Relaxed structures from a DFT study of the aqueous cleavage of the Si-O bond of Si((CH2)3NH2)(OH)2-OSiH3 (a cluster model of a low-k film or a silane's monolayer) by HF; 3 further explicit waters

They can include metastable forms and fragments. Learned potentials proposed many of the starting structures.

The reactants' complex (3 C, 1 F, 20 H, 1 N, 6 O and 2 Si atoms, singlet), relaxed in B3LYP-D4 in a continuum of water:
33
pbc="F F F"
N -0.542 -0.252 1.951
C 0.841 0.215 1.636
C 1.667 -0.832 0.897
C 1.074 -1.365 -0.42
Si 0.79 -0.181 -1.83
O -0.14 1.104 -1.398
O 0.109 -0.993 -3.092
O 2.192 0.443 -2.388
Si 3.831 0.521 -2.365
F -2.2 0.075 -0.185
O -2.014 1.68 3.412
O -3.517 1.898 1.14
O -2.416 -1.6 -2.195
H -0.537 -1.176 2.399
H -1.155 -0.293 1.1
H 0.733 1.141 1.057
H 1.322 0.464 2.592
H 1.845 -1.679 1.582
H 2.656 -0.379 0.715
H 1.743 -2.152 -0.812
H 0.116 -1.882 -0.231
H -0.984 0.842 -0.94
H -0.814 -1.3 -2.9
H 4.26 1.711 -1.592
H 4.395 -0.701 -1.739
H 4.321 0.633 -3.759
H -4.438 1.615 1.237
H -1.017 0.419 2.597
H -2.608 1.84 2.635
H -3.077 1.189 0.597
H -1.536 2.513 3.542
H -2.484 -2.503 -1.85
H -2.416 -1.013 -1.393

The products' complex (3 C, 1 F, 20 H, 1 N, 6 O and 2 Si atoms, singlet), relaxed in B3LYP-D4 in a continuum of water:
33
pbc="F F F"
N -0.039 -2.051 -1.032
C 1.054 -2.979 -0.61
C 2.257 -2.259 -0.01
C 2.048 -1.609 1.373
Si 1.059 -0.051 1.481
O -0.517 -0.321 1.183
O 1.684 1.098 0.497
O -1.947 1.578 0.335
Si -3.392 1.926 0.976
F 1.188 0.498 3.009
O 0.945 0.302 -2.252
O -1.566 1.374 -2.273
O 0.108 3.221 0.292
H -0.775 -2.552 -1.543
H -0.48 -1.574 -0.22
H 0.617 -3.692 0.104
H 1.358 -3.533 -1.508
H 3.043 -3.024 0.08
H 2.638 -1.52 -0.735
H 3.038 -1.363 1.796
H 1.601 -2.342 2.069
H -1.128 0.454 0.85
H 1.175 1.959 0.423
H -3.365 3.182 1.785
H -3.878 0.842 1.882
H -4.441 2.115 -0.072
H -1.754 1.473 -1.291
H 0.325 -1.281 -1.645
H 0.067 0.759 -2.307
H -1.633 2.27 -2.635
H 1.344 0.644 -1.428
H 0.109 3.774 1.088
H -0.741 2.682 0.338

An intermediate (3 C, 1 F, 20 H, 1 N, 6 O and 2 Si atoms, singlet), relaxed in B3LYP-D4 in a continuum of water:
33
pbc="F F F"
N -1.68 -0.602 -0.45
C -1.567 -1.787 0.446
C -0.134 -2.058 0.895
C 0.468 -1.055 1.905
Si 1.204 0.571 1.273
O 1.532 1.789 2.402
O 1.58 0.764 -0.368
O -0.415 1.321 0.992
Si -1.092 2.736 1.432
F 2.854 -0.021 1.47
O -0.239 -0.886 -2.909
O -0.123 1.829 -2.342
O 2.266 -1.297 -1.944
H -2.66 -0.406 -0.682
H -1.28 0.249 0.024
H -2.218 -1.6 1.313
H -1.969 -2.648 -0.107
H -0.165 -3.057 1.361
H 0.509 -2.167 0.005
H 1.269 -1.577 2.451
H -0.302 -0.81 2.657
H 2.427 1.725 2.764
H 0.895 1.205 -0.913
H -2.411 2.834 0.749
H -0.284 3.917 1.024
H -1.338 2.83 2.896
H -0.259 0.924 -2.7
H -1.174 -0.752 -1.348
H -0.494 -1.406 -3.685
H -1.007 2.128 -2.08
H 0.694 -1.14 -2.686
H 2.117 -0.531 -1.325
H 2.994 -1.023 -2.521
